Relaxed structures from a DFT study of these cases:
- (tert-butyl)phosphine adsorbed on amorphous Si3N4 with 4.3 NH2 and 4.3 NH per nm²
- the reaction PH2(tBu) → C4H10P* + H* (by P-H scission, with the H going to the surface's N, opening one of the surface's Si-N bonds; PH2(tBu) = (tert-butyl)phosphine) on amorphous Si3N4 with 4.3 NH2 and 4.3 NH per nm²
- the reaction N-H* + PH2(tBu) → N-PH(tBu)* + H2 (PH2(tBu) = (tert-butyl)phosphine) on amorphous Si3N4 with 4.3 NH2 and 4.3 NH per nm²
- the reaction N-H* + PH2(tBu) → N-PH2* + isobutane (PH2(tBu) = (tert-butyl)phosphine) on amorphous Si3N4 with 4.3 NH2 and 4.3 NH per nm²

They can include metastable forms and reference structures, such as a clean host or a free molecule. Learned potentials proposed many of the starting structures, and made any amorphous part.

A slab (C4H39N46PSi31), relaxed in r2SCAN+rVV10 with the first 39 atoms held:
121
Lattice="10.7284 0 0 0.5929 10.8538 0 0 0 30" pbc="T T F"
H 2.188 4.547 6
H 5.754 2.33 6.18
H 10.494 4.26 6.169
H 3.997 7.335 6.398
H 6.981 8.052 6.418
H 3.483 2.948 6.589
H 6.258 10.457 6.727
H 5.228 4.858 6.786
Si 1.007 4.578 6.898
H 1.956 8.568 7.009
H 10.335 1.802 7.178
N 3.734 6.919 7.282
Si 5.192 1.868 7.478
N 3.711 2.662 7.536
N 8.811 6.255 7.483
H 2.967 10.382 7.474
N 5.474 0.144 7.553
H 8.732 0.884 7.606
H 11.187 8.916 7.608
N 0.959 6.191 7.706
Si 7.428 7.49 7.714
N 8.138 0.096 7.828
Si 4.791 5.75 7.882
Si 2.231 7.385 7.867
N 10.335 8.554 8.019
N 1.193 3.546 8.276
Si 10.277 6.88 8.401
N 3.258 10.443 8.433
Si 10.619 2.415 8.501
N 6.178 6.616 8.522
Si 6.696 0.455 8.708
N 6.376 2.136 8.84
Si 2.89 3.427 8.774
Si 9.291 9.658 8.783
Si 8.696 4.95 8.914
N 7.897 8.588 8.904
N 9.094 3.269 8.985
N 3.942 4.813 9.137
N 2.371 7.853 9.543
Si 2.265 0.795 9.616
N 0.543 1.141 9.561
Si 3.486 9.26 9.63
Si 7.495 3.03 9.837
N 9.8 5.963 9.787
N 7.274 4.741 9.891
N 3.079 2.264 10
N 4.979 8.624 10
Si 6.638 8.917 10.04
Si 6.424 6.201 10.218
N 7.102 10.531 10.341
N 9.648 10.529 10.308
Si 3.919 5.096 10.822
N 3.428 10.559 10.808
Si 10.527 0.271 10.895
Si 1.965 7.069 11.102
N 7.031 7.592 11.105
N 5.011 6.282 11.247
N 2.295 5.345 11.274
Si 10.033 5.743 11.447
N 7.783 2.46 11.458
Si 8.428 10.339 11.501
Si 3.655 2.447 11.624
N 4.637 3.793 11.604
Si 4.705 7.942 11.618
N 0.969 9.683 11.602
N 10.525 4.11 11.816
N 11.111 7.051 11.762
N 3.034 7.995 12.14
N 4.741 1.265 12.237
N 10.48 1.358 12.268
Si 9.428 2.775 12.273
N 8.967 8.865 12.35
Si 4.378 10.703 12.264
Si 1.457 4.259 12.386
Si 10.639 8.579 12.41
Si 6.45 1.766 12.542
H 5.072 4.047 12.482
N 8.72 6.021 12.509
Si 7.927 7.516 12.545
N 2.227 2.7 12.588
N 5.258 9.276 12.592
Si 2.144 9.37 12.836
N 7.387 0.382 12.889
Si 1.267 1.4 13.226
H 8.589 5.326 13.237
N 2.942 10.834 13.316
H 5.804 9.119 13.433
H 7.875 10.677 13.723
N 6.2 2.788 13.888
N 8.995 3.221 13.895
N 0.851 8.822 13.869
N 1.545 4.966 13.964
H 1.093 5.865 14.072
N 7.097 7.695 14.057
H 6.817 3.533 14.167
H 5.3 2.797 14.338
H 8.486 2.513 14.411
H 9.834 3.429 14.427
H 6.577 6.893 14.408
H 0.952 8.159 14.622
H 1.269 4.339 14.71
N 0.779 1.829 14.834
H 7.711 8.014 14.797
H 3.058 7.28 14.91
H 3.921 4.787 15.039
H 10.706 1.301 15.159
H 4.498 8.207 15.322
H 1.526 1.697 15.506
C 3.624 7.704 15.742
P 5.005 5.354 15.762
H 3.008 8.462 16.237
H 2.116 5.59 16.617
H 5.061 4.317 16.733
C 4.024 6.614 16.74
C 2.778 6.005 17.378
H 5.836 7.641 17.38
C 4.94 7.196 17.817
H 2.225 6.774 17.93
H 3.036 5.208 18.078
H 4.412 7.979 18.368
H 5.252 6.433 18.535

A slab (C4H39N46PSi31), relaxed in r2SCAN+rVV10 with the first 39 atoms held:
121
Lattice="10.7284 0 0 0.5929 10.8538 0 0 0 30" pbc="T T F"
H 2.188 4.547 6
H 5.754 2.33 6.18
H 10.494 4.26 6.169
H 3.997 7.335 6.398
H 6.981 8.052 6.418
H 3.483 2.948 6.589
H 6.258 10.457 6.727
H 5.228 4.858 6.786
Si 1.007 4.578 6.898
H 1.956 8.568 7.009
H 10.335 1.802 7.178
N 3.734 6.919 7.282
Si 5.192 1.868 7.478
N 3.711 2.662 7.536
N 8.811 6.255 7.483
H 2.967 10.382 7.474
N 5.474 0.144 7.553
H 8.732 0.884 7.606
H 11.187 8.916 7.608
N 0.959 6.191 7.706
Si 7.428 7.49 7.714
N 8.138 0.096 7.828
Si 4.791 5.75 7.882
Si 2.231 7.385 7.867
N 10.335 8.554 8.019
N 1.193 3.546 8.276
Si 10.277 6.88 8.401
N 3.258 10.443 8.433
Si 10.619 2.415 8.501
N 6.178 6.616 8.522
Si 6.696 0.455 8.708
N 6.376 2.136 8.84
Si 2.89 3.427 8.774
Si 9.291 9.658 8.783
Si 8.696 4.95 8.914
N 7.897 8.588 8.904
N 9.094 3.269 8.985
N 3.942 4.813 9.137
N 2.371 7.853 9.543
Si 2.265 0.795 9.617
N 0.544 1.142 9.562
Si 3.486 9.26 9.63
Si 7.495 3.03 9.838
N 9.8 5.963 9.787
N 7.274 4.742 9.892
N 3.08 2.264 10
N 4.979 8.623 9.999
Si 6.637 8.917 10.039
Si 6.424 6.201 10.219
N 7.102 10.531 10.341
N 9.648 10.532 10.307
Si 3.919 5.095 10.822
N 3.429 10.559 10.808
Si 10.527 0.272 10.894
Si 1.966 7.068 11.101
N 7.028 7.594 11.107
N 5.011 6.28 11.249
N 2.295 5.344 11.273
Si 10.033 5.743 11.447
N 7.782 2.46 11.459
Si 8.429 10.34 11.499
Si 3.655 2.447 11.624
N 4.637 3.792 11.603
Si 4.707 7.942 11.619
N 0.97 9.684 11.6
N 10.524 4.109 11.815
N 11.112 7.05 11.76
N 3.035 7.995 12.14
N 4.74 1.265 12.238
N 10.48 1.358 12.269
Si 9.427 2.775 12.274
N 8.97 8.866 12.343
Si 4.378 10.703 12.265
Si 1.456 4.258 12.385
Si 10.641 8.579 12.408
Si 6.45 1.765 12.542
H 5.07 4.049 12.482
N 8.721 6.024 12.51
Si 7.93 7.519 12.545
N 2.227 2.701 12.588
N 5.255 9.275 12.594
Si 2.144 9.37 12.834
N 7.386 0.381 12.888
Si 1.267 1.401 13.226
H 8.588 5.328 13.237
N 2.941 10.835 13.316
H 5.816 9.123 13.427
H 7.875 10.675 13.722
N 6.198 2.782 13.893
N 8.991 3.225 13.895
N 0.851 8.822 13.867
N 1.544 4.969 13.961
H 1.092 5.868 14.066
N 7.108 7.711 14.058
H 6.807 3.536 14.166
H 5.295 2.792 14.336
H 8.474 2.522 14.41
H 9.831 3.425 14.429
H 6.581 6.915 14.413
H 0.953 8.158 14.62
H 1.266 4.343 14.709
N 0.778 1.834 14.832
H 7.73 8.024 14.793
H 3.917 4.867 14.932
H 3.102 7.365 14.903
H 10.712 1.299 15.164
H 4.551 8.256 15.361
H 1.527 1.717 15.505
P 5.007 5.377 15.689
C 3.668 7.75 15.756
H 3.057 8.496 16.274
H 5.035 4.296 16.614
H 2.121 5.632 16.551
C 4.046 6.617 16.714
C 2.789 6.007 17.327
H 5.881 7.577 17.393
C 4.97 7.143 17.813
H 2.249 6.765 17.907
H 3.031 5.181 17.999
H 4.458 7.924 18.384
H 5.258 6.352 18.51

A slab (C4H39N46PSi31), relaxed in r2SCAN+rVV10 with the first 39 atoms held:
121
Lattice="10.7284 0 0 0.5929 10.8538 0 0 0 30" pbc="T T F"
H 2.188 4.547 6
H 5.754 2.33 6.18
H 10.494 4.26 6.169
H 3.997 7.335 6.398
H 6.981 8.052 6.418
H 3.483 2.948 6.589
H 6.258 10.457 6.727
H 5.228 4.858 6.786
Si 1.007 4.578 6.898
H 1.956 8.568 7.009
H 10.335 1.802 7.178
N 3.734 6.919 7.282
Si 5.192 1.868 7.478
N 3.711 2.662 7.536
N 8.811 6.255 7.483
H 2.967 10.382 7.474
N 5.474 0.144 7.553
H 8.732 0.884 7.606
H 11.187 8.916 7.608
N 0.959 6.191 7.706
Si 7.428 7.49 7.714
N 8.138 0.096 7.828
Si 4.791 5.75 7.882
Si 2.231 7.385 7.867
N 10.335 8.554 8.019
N 1.193 3.546 8.276
Si 10.277 6.88 8.401
N 3.258 10.443 8.433
Si 10.619 2.415 8.501
N 6.178 6.616 8.522
Si 6.696 0.455 8.708
N 6.376 2.136 8.84
Si 2.89 3.427 8.774
Si 9.291 9.658 8.783
Si 8.696 4.95 8.914
N 7.897 8.588 8.904
N 9.094 3.269 8.985
N 3.942 4.813 9.137
N 2.371 7.853 9.543
Si 2.263 0.795 9.616
N 0.542 1.14 9.561
Si 3.485 9.26 9.629
Si 7.495 3.029 9.84
N 9.802 5.961 9.787
N 7.274 4.741 9.892
N 3.079 2.262 9.998
N 4.979 8.624 9.996
Si 6.637 8.918 10.037
Si 6.422 6.199 10.217
N 7.1 10.531 10.343
N 9.643 10.53 10.31
Si 3.916 5.095 10.822
N 3.428 10.559 10.808
Si 10.523 0.273 10.894
Si 1.965 7.066 11.097
N 7.025 7.594 11.106
N 5.01 6.28 11.247
N 2.291 5.344 11.265
Si 10.04 5.743 11.449
N 7.785 2.462 11.462
Si 8.424 10.342 11.505
Si 3.652 2.446 11.624
N 4.632 3.792 11.601
Si 4.706 7.942 11.614
N 0.965 9.686 11.6
N 10.531 4.114 11.833
N 11.112 7.054 11.757
N 3.034 7.997 12.131
N 4.74 1.267 12.243
N 10.477 1.357 12.27
Si 9.432 2.777 12.278
Si 4.379 10.704 12.263
Si 1.468 4.261 12.396
Si 10.638 8.578 12.408
N 8.965 8.864 12.352
Si 6.448 1.775 12.549
H 5.069 4.038 12.481
N 8.727 6.026 12.51
Si 7.924 7.514 12.542
N 2.222 2.692 12.583
N 5.249 9.272 12.599
Si 2.143 9.368 12.826
N 7.381 0.386 12.896
Si 1.265 1.397 13.226
H 8.585 5.329 13.233
N 2.941 10.83 13.315
H 5.835 9.136 13.417
H 7.858 10.672 13.723
N 6.196 2.832 13.866
N 9.002 3.212 13.906
N 0.855 8.815 13.866
N 1.619 4.976 13.957
N 7.078 7.69 14.044
H 1.274 5.917 14.08
H 6.869 3.513 14.178
H 6.385 7.003 14.322
H 8.529 2.478 14.422
H 5.326 2.829 14.372
H 9.844 3.439 14.426
H 0.961 8.139 14.608
H 1.386 4.391 14.748
N 0.78 1.814 14.837
H 3.316 7.578 14.776
H 7.69 7.857 14.832
H 10.71 1.282 15.163
H 4.523 10.006 15.403
H 1.529 1.683 15.508
P 4.071 7.071 15.864
H 5.938 9.291 16.198
H 2.205 9.487 16.175
H 2.973 6.378 16.44
C 4.922 9.659 16.359
C 4.02 8.587 16.975
H 4.977 10.521 17.032
C 2.607 9.146 17.132
H 1.925 8.401 17.548
H 2.62 10.004 17.815
H 5.589 7.774 18.253
C 4.571 8.161 18.338
H 3.951 7.386 18.796
H 4.59 9.019 19.017

A slab (C4H39N46PSi31), relaxed in r2SCAN+rVV10 with the first 39 atoms held:
121
Lattice="10.7284 0 0 0.5929 10.8538 0 0 0 30" pbc="T T F"
H 2.188 4.547 6
H 5.754 2.33 6.18
H 10.494 4.26 6.169
H 3.997 7.335 6.398
H 6.981 8.052 6.418
H 3.483 2.948 6.589
H 6.258 10.457 6.727
H 5.228 4.858 6.786
Si 1.007 4.578 6.898
H 1.956 8.568 7.009
H 10.335 1.802 7.178
N 3.734 6.919 7.282
Si 5.192 1.868 7.478
N 3.711 2.662 7.536
N 8.811 6.255 7.483
H 2.967 10.382 7.474
N 5.474 0.144 7.553
H 8.732 0.884 7.606
H 11.187 8.916 7.608
N 0.959 6.191 7.706
Si 7.428 7.49 7.714
N 8.138 0.096 7.828
Si 4.791 5.75 7.882
Si 2.231 7.385 7.867
N 10.335 8.554 8.019
N 1.193 3.546 8.276
Si 10.277 6.88 8.401
N 3.258 10.443 8.433
Si 10.619 2.415 8.501
N 6.178 6.616 8.522
Si 6.696 0.455 8.708
N 6.376 2.136 8.84
Si 2.89 3.427 8.774
Si 9.291 9.658 8.783
Si 8.696 4.95 8.914
N 7.897 8.588 8.904
N 9.094 3.269 8.985
N 3.942 4.813 9.137
N 2.371 7.853 9.543
Si 2.259 0.794 9.615
N 0.537 1.136 9.562
Si 3.486 9.259 9.628
Si 7.496 3.03 9.838
N 9.806 5.958 9.787
N 7.272 4.74 9.887
N 3.074 2.26 9.997
N 4.98 8.626 10.003
Si 6.64 8.914 10.04
Si 6.426 6.199 10.216
N 7.099 10.53 10.345
N 9.64 10.519 10.318
Si 3.917 5.101 10.822
N 3.421 10.558 10.807
Si 10.52 0.268 10.897
Si 1.959 7.071 11.102
N 7.045 7.587 11.094
N 5.014 6.284 11.247
N 2.291 5.35 11.266
Si 10.037 5.74 11.449
N 7.786 2.464 11.46
Si 8.419 10.338 11.514
Si 3.652 2.451 11.619
N 4.631 3.795 11.595
Si 4.703 7.941 11.618
N 0.959 9.681 11.61
N 10.532 4.113 11.84
N 11.104 7.056 11.765
N 3.033 7.995 12.143
N 4.739 1.271 12.237
N 10.478 1.355 12.27
Si 9.431 2.776 12.279
Si 4.378 10.708 12.255
Si 1.471 4.267 12.399
Si 10.63 8.579 12.428
N 8.951 8.865 12.383
Si 6.447 1.778 12.543
H 5.076 4.031 12.476
N 8.708 6.004 12.494
Si 7.921 7.5 12.546
N 2.224 2.698 12.58
N 5.262 9.281 12.585
Si 2.142 9.369 12.831
N 7.381 0.393 12.9
Si 1.267 1.405 13.22
H 8.62 5.337 13.252
N 2.941 10.834 13.312
H 5.745 9.113 13.458
H 7.854 10.693 13.737
N 6.187 2.852 13.848
N 8.998 3.191 13.914
N 0.861 8.821 13.878
N 1.629 4.991 13.955
N 7.044 7.588 14.03
H 1.334 5.952 14.051
H 6.901 3.466 14.205
H 8.554 2.426 14.412
H 5.348 2.795 14.4
H 9.848 3.405 14.429
H 6.577 6.76 14.371
H 0.964 8.16 14.634
H 1.344 4.436 14.75
N 0.791 1.851 14.826
H 7.437 8.115 14.796
H 4.377 0.18 15.142
H 3.914 8.376 15.056
H 10.772 1.278 15.202
H 1.563 1.815 15.482
H 2.693 10.435 15.975
H 5.047 7.521 16.105
C 4.151 8.143 16.098
P 5.734 10.41 16.164
H 3.326 7.55 16.505
C 4.342 9.408 16.939
H 5.063 0.682 17.03
C 3.032 10.191 16.984
H 2.254 9.589 17.467
H 2.549 0.263 17.555
H 5.731 8.482 18.345
C 4.783 9.025 18.352
H 4.029 8.38 18.811
H 4.9 9.907 18.987

A slab (C4H39N46PSi31), relaxed in r2SCAN+rVV10 with the first 39 atoms held:
121
Lattice="10.7284 0 0 0.5929 10.8538 0 0 0 30" pbc="T T F"
H 2.188 4.547 6
H 5.754 2.33 6.18
H 10.494 4.26 6.169
H 3.997 7.335 6.398
H 6.981 8.052 6.418
H 3.483 2.948 6.589
H 6.258 10.457 6.727
H 5.228 4.858 6.786
Si 1.007 4.578 6.898
H 1.956 8.568 7.009
H 10.335 1.802 7.178
N 3.734 6.919 7.282
Si 5.192 1.868 7.478
N 3.711 2.662 7.536
N 8.811 6.255 7.483
H 2.967 10.382 7.474
N 5.474 0.144 7.553
H 8.732 0.884 7.606
H 11.187 8.916 7.608
N 0.959 6.191 7.706
Si 7.428 7.49 7.714
N 8.138 0.096 7.828
Si 4.791 5.75 7.882
Si 2.231 7.385 7.867
N 10.335 8.554 8.019
N 1.193 3.546 8.276
Si 10.277 6.88 8.401
N 3.258 10.443 8.433
Si 10.619 2.415 8.501
N 6.178 6.616 8.522
Si 6.696 0.455 8.708
N 6.376 2.136 8.84
Si 2.89 3.427 8.774
Si 9.291 9.658 8.783
Si 8.696 4.95 8.914
N 7.897 8.588 8.904
N 9.094 3.269 8.985
N 3.942 4.813 9.137
N 2.371 7.853 9.543
Si 2.261 0.795 9.616
N 0.54 1.14 9.564
Si 3.485 9.261 9.63
Si 7.496 3.029 9.838
N 9.802 5.959 9.788
N 7.273 4.74 9.891
N 3.078 2.261 9.996
N 4.979 8.626 10
Si 6.638 8.916 10.039
Si 6.425 6.2 10.217
N 7.099 10.53 10.34
N 9.644 10.528 10.313
Si 3.916 5.099 10.821
N 3.424 10.559 10.808
Si 10.524 0.271 10.899
Si 1.962 7.069 11.1
N 7.035 7.59 11.101
N 5.012 6.283 11.248
N 2.29 5.347 11.266
N 7.787 2.459 11.46
Si 10.035 5.743 11.451
Si 8.422 10.342 11.504
Si 3.65 2.449 11.62
N 4.632 3.793 11.595
Si 4.702 7.944 11.617
N 0.963 9.684 11.611
N 10.528 4.114 11.838
N 11.107 7.055 11.758
N 3.033 7.994 12.14
N 4.736 1.27 12.24
N 10.477 1.354 12.276
Si 9.432 2.775 12.279
Si 4.375 10.705 12.264
Si 1.468 4.265 12.398
Si 10.634 8.577 12.417
N 8.959 8.869 12.363
Si 6.442 1.777 12.537
H 5.074 4.037 12.474
N 8.717 6.021 12.507
Si 7.919 7.514 12.548
N 2.222 2.695 12.578
N 5.26 9.278 12.589
Si 2.144 9.366 12.835
N 7.373 0.39 12.894
Si 1.269 1.401 13.228
H 8.612 5.344 13.255
N 2.94 10.831 13.318
H 5.761 9.112 13.456
H 7.782 10.644 13.687
N 6.193 2.842 13.852
N 8.996 3.19 13.913
N 0.86 8.805 13.873
N 1.62 4.983 13.955
N 7.065 7.667 14.049
H 1.309 5.938 14.058
H 6.885 3.499 14.176
H 6.477 6.895 14.339
H 8.53 2.432 14.401
H 5.324 2.842 14.36
H 9.844 3.388 14.438
H 0.968 8.117 14.605
H 1.341 4.417 14.745
N 0.801 1.852 14.836
H 7.667 7.943 14.82
H 9.638 10.791 15.047
H 10.779 1.285 15.215
H 1.579 1.793 15.483
H 6.581 0.91 15.777
P 9.408 9.799 16.034
H 6.569 10.224 16.419
H 10.703 9.905 16.606
C 6.506 0.292 16.676
H 8.715 1.929 16.685
C 7.886 0.003 17.274
H 5.894 0.839 17.4
C 8.604 1.315 17.582
H 9.6 1.138 17.995
H 8.034 1.898 18.314
H 7.805 9.093 18.365
C 8.329 10.032 18.555
H 9.302 9.794 18.994
H 7.756 10.595 19.297

A slab (C4H39N46PSi31), relaxed in r2SCAN+rVV10 with the first 39 atoms held:
121
Lattice="10.7284 0 0 0.5929 10.8538 0 0 0 30" pbc="T T F"
H 2.188 4.547 6
H 5.754 2.33 6.18
H 10.494 4.26 6.169
H 3.997 7.335 6.398
H 6.981 8.052 6.418
H 3.483 2.948 6.589
H 6.258 10.457 6.727
H 5.228 4.858 6.786
Si 1.007 4.578 6.898
H 1.956 8.568 7.009
H 10.335 1.802 7.178
N 3.734 6.919 7.282
Si 5.192 1.868 7.478
N 3.711 2.662 7.536
N 8.811 6.255 7.483
H 2.967 10.382 7.474
N 5.474 0.144 7.553
H 8.732 0.884 7.606
H 11.187 8.916 7.608
N 0.959 6.191 7.706
Si 7.428 7.49 7.714
N 8.138 0.096 7.828
Si 4.791 5.75 7.882
Si 2.231 7.385 7.867
N 10.335 8.554 8.019
N 1.193 3.546 8.276
Si 10.277 6.88 8.401
N 3.258 10.443 8.433
Si 10.619 2.415 8.501
N 6.178 6.616 8.522
Si 6.696 0.455 8.708
N 6.376 2.136 8.84
Si 2.89 3.427 8.774
Si 9.291 9.658 8.783
Si 8.696 4.95 8.914
N 7.897 8.588 8.904
N 9.094 3.269 8.985
N 3.942 4.813 9.137
N 2.371 7.853 9.543
Si 2.265 0.795 9.617
N 0.544 1.141 9.562
Si 3.486 9.26 9.63
Si 7.495 3.03 9.838
N 9.8 5.963 9.786
N 7.274 4.741 9.891
N 3.079 2.264 10
N 4.979 8.624 9.999
Si 6.638 8.917 10.04
Si 6.424 6.201 10.218
N 7.102 10.531 10.341
N 9.648 10.53 10.308
Si 3.918 5.096 10.822
N 3.429 10.559 10.808
Si 10.527 0.272 10.895
Si 1.965 7.068 11.102
N 7.03 7.593 11.106
N 5.011 6.281 11.248
N 2.295 5.345 11.272
Si 10.033 5.743 11.447
N 7.782 2.461 11.458
Si 8.428 10.34 11.501
Si 3.655 2.447 11.624
N 4.636 3.793 11.604
Si 4.707 7.942 11.618
N 0.968 9.684 11.603
N 10.524 4.109 11.813
N 11.111 7.051 11.761
N 3.035 7.995 12.14
N 4.74 1.266 12.238
N 10.479 1.359 12.269
Si 9.427 2.776 12.273
N 8.968 8.866 12.35
Si 4.378 10.704 12.265
Si 1.456 4.258 12.383
Si 10.64 8.579 12.411
Si 6.449 1.767 12.544
H 5.067 4.053 12.483
N 8.72 6.022 12.508
Si 7.928 7.517 12.546
N 2.226 2.7 12.587
N 5.257 9.275 12.593
Si 2.144 9.37 12.836
N 7.386 0.384 12.89
Si 1.267 1.4 13.227
H 8.59 5.326 13.236
N 2.942 10.834 13.317
H 5.805 9.119 13.433
H 7.876 10.679 13.724
N 6.198 2.785 13.895
N 8.993 3.227 13.893
N 0.853 8.819 13.87
N 1.543 4.968 13.959
H 1.094 5.868 14.066
N 7.101 7.697 14.058
H 6.804 3.543 14.164
H 5.289 2.808 14.327
H 8.477 2.526 14.413
H 9.832 3.435 14.426
H 6.58 6.898 14.413
H 0.956 8.155 14.622
H 1.272 4.343 14.709
N 0.777 1.829 14.833
H 7.717 8.017 14.796
H 3.194 7.475 14.892
H 3.88 4.918 14.968
H 10.701 1.306 15.156
H 4.649 8.299 15.448
H 1.521 1.695 15.509
P 4.958 5.393 15.766
C 3.724 7.825 15.782
H 3.112 8.591 16.271
H 2.039 5.78 16.464
H 4.901 4.316 16.693
C 3.997 6.669 16.747
C 2.679 6.113 17.282
H 5.83 7.539 17.544
H 2.146 6.889 17.842
C 4.878 7.142 17.904
H 2.844 5.266 17.951
H 4.368 7.938 18.455
H 5.089 6.331 18.605

A slab (H28N46Si31), relaxed in r2SCAN+rVV10 with the first 39 atoms held:
105
Lattice="10.7284 0 0 0.5929 10.8538 0 0 0 30" pbc="T T F"
H 2.188 4.547 6
H 5.754 2.33 6.18
H 10.494 4.26 6.169
H 3.997 7.335 6.398
H 6.981 8.052 6.418
H 3.483 2.948 6.589
H 6.258 10.457 6.727
H 5.228 4.858 6.786
Si 1.007 4.578 6.898
H 1.956 8.568 7.009
H 10.335 1.802 7.178
N 3.734 6.919 7.282
Si 5.192 1.868 7.478
N 3.711 2.662 7.536
N 8.811 6.255 7.483
H 2.967 10.382 7.474
N 5.474 0.144 7.553
H 8.732 0.884 7.606
H 11.187 8.916 7.608
N 0.959 6.191 7.706
Si 7.428 7.49 7.714
N 8.138 0.096 7.828
Si 4.791 5.75 7.882
Si 2.231 7.385 7.867
N 10.335 8.554 8.019
N 1.193 3.546 8.276
Si 10.277 6.88 8.401
N 3.258 10.443 8.433
Si 10.619 2.415 8.501
N 6.178 6.616 8.522
Si 6.696 0.455 8.708
N 6.376 2.136 8.84
Si 2.89 3.427 8.774
Si 9.291 9.658 8.783
Si 8.696 4.95 8.914
N 7.897 8.588 8.904
N 9.094 3.269 8.985
N 3.942 4.813 9.137
N 2.371 7.853 9.543
Si 2.261 0.795 9.617
N 0.538 1.134 9.559
Si 3.486 9.261 9.627
Si 7.498 3.029 9.837
N 9.798 5.966 9.785
N 7.273 4.739 9.89
N 3.069 2.265 10.005
N 4.98 8.624 9.998
Si 6.639 8.916 10.039
Si 6.424 6.197 10.215
N 7.101 10.53 10.345
N 9.645 10.518 10.316
Si 3.916 5.095 10.824
N 3.429 10.558 10.805
Si 10.525 0.266 10.897
Si 1.963 7.065 11.1
N 7.037 7.587 11.096
N 5.012 6.281 11.247
N 2.291 5.342 11.268
Si 10.037 5.743 11.443
N 7.792 2.459 11.457
Si 8.424 10.338 11.511
Si 3.645 2.45 11.633
N 4.625 3.793 11.605
Si 4.702 7.942 11.613
N 0.966 9.681 11.611
N 10.528 4.11 11.8
N 11.11 7.051 11.76
N 3.035 7.987 12.145
N 4.741 1.272 12.246
N 10.481 1.356 12.266
Si 9.441 2.777 12.272
Si 4.383 10.704 12.259
Si 1.448 4.259 12.394
Si 10.637 8.574 12.422
N 8.958 8.862 12.375
Si 6.454 1.778 12.538
H 5.094 4.015 12.478
N 8.722 6.016 12.503
Si 7.921 7.504 12.539
N 2.218 2.698 12.608
N 5.268 9.275 12.582
Si 2.147 9.365 12.838
N 7.386 0.391 12.9
Si 1.263 1.385 13.239
H 8.613 5.338 13.248
N 2.952 10.826 13.313
H 5.759 9.113 13.454
H 7.843 10.668 13.717
N 6.212 2.892 13.816
N 9.048 3.228 13.906
N 0.86 8.811 13.874
N 1.412 4.961 13.972
H 1.516 5.962 14.04
N 7.038 7.628 14.034
H 6.985 3.434 14.174
H 6.41 6.861 14.248
H 9.884 3.581 14.368
H 8.691 2.465 14.471
H 5.464 2.738 14.472
H 0.951 8.147 14.629
H 1.937 4.486 14.69
H 7.631 7.785 14.839
N 0.766 1.732 14.854
H 10.653 1.241 15.127
H 1.484 1.507 15.532

A slab (H29N46PSi31), relaxed in r2SCAN+rVV10 with the first 39 atoms held:
107
Lattice="10.7284 0 0 0.5929 10.8538 0 0 0 30" pbc="T T F"
H 2.188 4.547 6
H 5.754 2.33 6.18
H 10.494 4.26 6.169
H 3.997 7.335 6.398
H 6.981 8.052 6.418
H 3.483 2.948 6.589
H 6.258 10.457 6.727
H 5.228 4.858 6.786
Si 1.007 4.578 6.898
H 1.956 8.568 7.009
H 10.335 1.802 7.178
N 3.734 6.919 7.282
Si 5.192 1.868 7.478
N 3.711 2.662 7.536
N 8.811 6.255 7.483
H 2.967 10.382 7.474
N 5.474 0.144 7.553
H 8.732 0.884 7.606
H 11.187 8.916 7.608
N 0.959 6.191 7.706
Si 7.428 7.49 7.714
N 8.138 0.096 7.828
Si 4.791 5.75 7.882
Si 2.231 7.385 7.867
N 10.335 8.554 8.019
N 1.193 3.546 8.276
Si 10.277 6.88 8.401
N 3.258 10.443 8.433
Si 10.619 2.415 8.501
N 6.178 6.616 8.522
Si 6.696 0.455 8.708
N 6.376 2.136 8.84
Si 2.89 3.427 8.774
Si 9.291 9.658 8.783
Si 8.696 4.95 8.914
N 7.897 8.588 8.904
N 9.094 3.269 8.985
N 3.942 4.813 9.137
N 2.371 7.853 9.543
Si 2.26 0.794 9.615
N 0.539 1.14 9.559
Si 3.486 9.261 9.626
Si 7.496 3.029 9.838
N 9.81 5.944 9.787
N 7.274 4.741 9.892
N 3.073 2.261 9.996
N 4.979 8.625 9.999
Si 6.638 8.919 10.039
Si 6.426 6.201 10.218
N 7.099 10.533 10.342
N 9.642 10.528 10.314
Si 3.921 5.099 10.821
N 3.427 10.556 10.804
Si 10.522 0.277 10.895
Si 1.956 7.078 11.098
N 7.036 7.594 11.099
N 2.3 5.352 11.282
N 5.013 6.286 11.251
N 7.783 2.457 11.456
Si 10.035 5.758 11.459
Si 8.42 10.352 11.51
Si 3.648 2.454 11.619
N 4.632 3.794 11.591
Si 4.7 7.947 11.615
N 0.968 9.696 11.604
N 11.093 7.084 11.717
N 10.519 4.136 11.91
N 4.734 1.271 12.232
N 3.031 7.99 12.151
N 10.481 1.364 12.266
Si 9.421 2.766 12.304
Si 4.374 10.708 12.259
Si 1.459 4.28 12.407
Si 10.635 8.591 12.411
N 8.955 8.88 12.373
Si 6.437 1.782 12.539
H 5.102 4.008 12.467
N 8.719 6.038 12.514
Si 7.917 7.526 12.545
N 2.222 2.715 12.583
N 5.261 9.28 12.587
Si 2.139 9.376 12.837
N 7.376 0.4 12.902
Si 1.27 1.411 13.228
H 8.577 5.349 13.243
N 2.943 10.84 13.31
H 5.748 9.119 13.462
H 7.821 10.667 13.712
N 6.153 2.885 13.819
N 8.937 3.133 13.923
N 1.592 5.159 13.908
H 2.356 5.825 13.899
N 0.856 8.812 13.866
N 7.045 7.647 14.048
H 6.921 3.401 14.224
H 6.437 6.867 14.271
H 8.574 2.329 14.422
H 5.369 2.73 14.432
H 9.692 3.53 14.479
H 0.964 8.099 14.573
N 0.79 1.848 14.821
H 7.656 7.8 14.841
H 10.73 1.333 15.189
P 0.652 5.097 15.311
H 1.542 1.808 15.498
H 0.666 6.471 15.704
H 1.595 4.746 16.326
